Relaxed structures from a DFT study of these cases:
- Ir in place of one Mo atom in the top plane of the Mo(110) surface
- Ir in place of one Mo atom 2.1 Å below the Mo(110) surface
- Ir in place of one Mo atom 4.4 Å below the Mo(110) surface

They can include metastable forms, forms that only their symmetry keeps from distorting, and reference structures, such as a clean host or a free molecule. Many lattices were held, and may come from another functional. Learned potentials proposed many of the starting structures, and made any amorphous part.

A slab (1 Ir and 47 Mo atoms), relaxed in rev-vdW-DF2 with the first 16 atoms held:
48
Lattice="7.7127 0 0 -2.5709 7.2716 0 0 0 24.6" pbc="T T F"
Mo 0 0 5.5
Mo 2.571 0.909 5.5
Mo 5.142 1.818 5.5
Mo 0 2.727 5.5
Mo 2.571 3.636 5.5
Mo 5.142 4.545 5.5
Mo 0 5.454 5.5
Mo 2.571 6.363 5.5
Mo 3.856 0 7.727
Mo 6.427 0.909 7.727
Mo 1.286 1.818 7.727
Mo 3.856 2.727 7.727
Mo -1.286 3.636 7.727
Mo 1.286 4.545 7.727
Mo 3.856 5.454 7.727
Mo -1.286 6.363 7.727
Mo 0.001 0.002 9.956
Mo 2.57 0.909 9.957
Mo 5.142 1.818 9.958
Mo 0.001 2.726 9.957
Mo 2.57 3.634 9.956
Mo 5.141 4.545 9.962
Mo 0 5.454 9.958
Mo 2.572 6.362 9.962
Mo 3.848 0.006 12.178
Mo 6.428 0.908 12.188
Mo 1.286 1.818 12.199
Mo 3.856 2.728 12.188
Mo -1.277 3.63 12.178
Mo 1.287 4.544 12.188
Mo 3.856 5.454 12.191
Mo -1.286 6.363 12.188
Mo 2.564 0.914 14.438
Mo 5.142 1.818 14.441
Mo 0.007 2.722 14.438
Mo 2.582 3.652 14.448
Mo 5.176 4.521 14.388
Mo 0 5.454 14.441
Mo 2.537 6.387 14.388
Mo 5.131 7.256 14.448
Ir 3.857 5.454 16.466
Mo 6.434 0.947 16.577
Mo 1.285 1.819 16.567
Mo 3.85 2.689 16.576
Mo 6.409 3.649 16.552
Mo 1.252 4.526 16.577
Mo -1.251 6.381 16.576
Mo 1.304 7.259 16.551

A slab (1 Ir and 47 Mo atoms), relaxed in rev-vdW-DF2 with the first 16 atoms held:
48
Lattice="7.7127 0 0 -2.5709 7.2716 0 0 0 24.6" pbc="T T F"
Mo 0 0 5.5
Mo 2.571 0.909 5.5
Mo 5.142 1.818 5.5
Mo 0 2.727 5.5
Mo 2.571 3.636 5.5
Mo 5.142 4.545 5.5
Mo 0 5.454 5.5
Mo 2.571 6.363 5.5
Mo 3.856 0 7.727
Mo 6.427 0.909 7.727
Mo 1.286 1.818 7.727
Mo 3.856 2.727 7.727
Mo -1.286 3.636 7.727
Mo 1.286 4.545 7.727
Mo 3.856 5.454 7.727
Mo -1.286 6.363 7.727
Mo -0.007 2.732 9.943
Mo 2.578 6.358 9.943
Mo 0.001 0.002 9.959
Mo 2.571 0.909 9.959
Mo 5.141 1.816 9.959
Mo 2.569 3.634 9.959
Mo 5.142 4.545 9.978
Mo 0.002 5.455 9.959
Mo 6.427 0.909 12.182
Mo 1.269 1.83 12.158
Mo 3.842 2.706 12.209
Mo -1.286 3.636 12.184
Mo 1.285 4.545 12.182
Mo 3.857 5.453 12.184
Mo -1.271 6.383 12.209
Mo 1.302 7.26 12.158
Ir 2.571 0.909 14.402
Mo 5.168 1.828 14.434
Mo 0.056 2.687 14.426
Mo 2.572 3.664 14.434
Mo 5.142 4.545 14.41
Mo -0.001 5.426 14.434
Mo 2.515 6.402 14.426
Mo 5.115 7.261 14.434
Mo 6.427 0.909 16.548
Mo 3.817 2.672 16.472
Mo 6.418 3.643 16.547
Mo 1.286 4.545 16.548
Mo 3.866 5.447 16.547
Mo -1.246 6.418 16.472
Mo 1.23 1.857 16.638
Mo 1.34 7.233 16.637

A slab (1 Ir and 47 Mo atoms), relaxed in rev-vdW-DF2 with the first 16 atoms held:
48
Lattice="7.7127 0 0 -2.5709 7.2716 0 0 0 24.6" pbc="T T F"
Mo 0 0 5.5
Mo 2.571 0.909 5.5
Mo 5.142 1.818 5.5
Mo 0 2.727 5.5
Mo 2.571 3.636 5.5
Mo 5.142 4.545 5.5
Mo 0 5.454 5.5
Mo 2.571 6.363 5.5
Mo 3.856 0 7.727
Mo 6.427 0.909 7.727
Mo 1.286 1.818 7.727
Mo 3.856 2.727 7.727
Mo -1.286 3.636 7.727
Mo 1.286 4.545 7.727
Mo 3.856 5.454 7.727
Mo -1.286 6.363 7.727
Mo 2.55 0.924 9.93
Mo 2.592 6.348 9.93
Mo 0 0 9.955
Mo 5.126 1.796 9.982
Mo -0.001 2.728 9.957
Mo 2.571 3.636 9.955
Mo 5.143 4.544 9.957
Mo 0.016 5.476 9.982
Ir 3.857 0 12.176
Mo 6.463 0.925 12.183
Mo 1.325 1.79 12.177
Mo 3.86 2.766 12.183
Mo -1.285 3.636 12.174
Mo 1.283 4.506 12.183
Mo 3.817 5.482 12.177
Mo -1.321 6.347 12.183
Mo 0 0 14.419
Mo 5.125 1.795 14.381
Mo 0 2.727 14.42
Mo 2.571 3.636 14.42
Mo 5.143 4.544 14.42
Mo 0.016 5.477 14.381
Mo 2.555 0.92 14.452
Mo 2.588 6.351 14.451
Mo 3.855 0.001 16.544
Mo 6.426 0.905 16.537
Mo 3.851 2.725 16.537
Mo -1.286 3.636 16.507
Mo 1.289 4.547 16.537
Mo -1.285 6.368 16.537
Mo 1.28 1.822 16.567
Mo 3.86 5.452 16.567
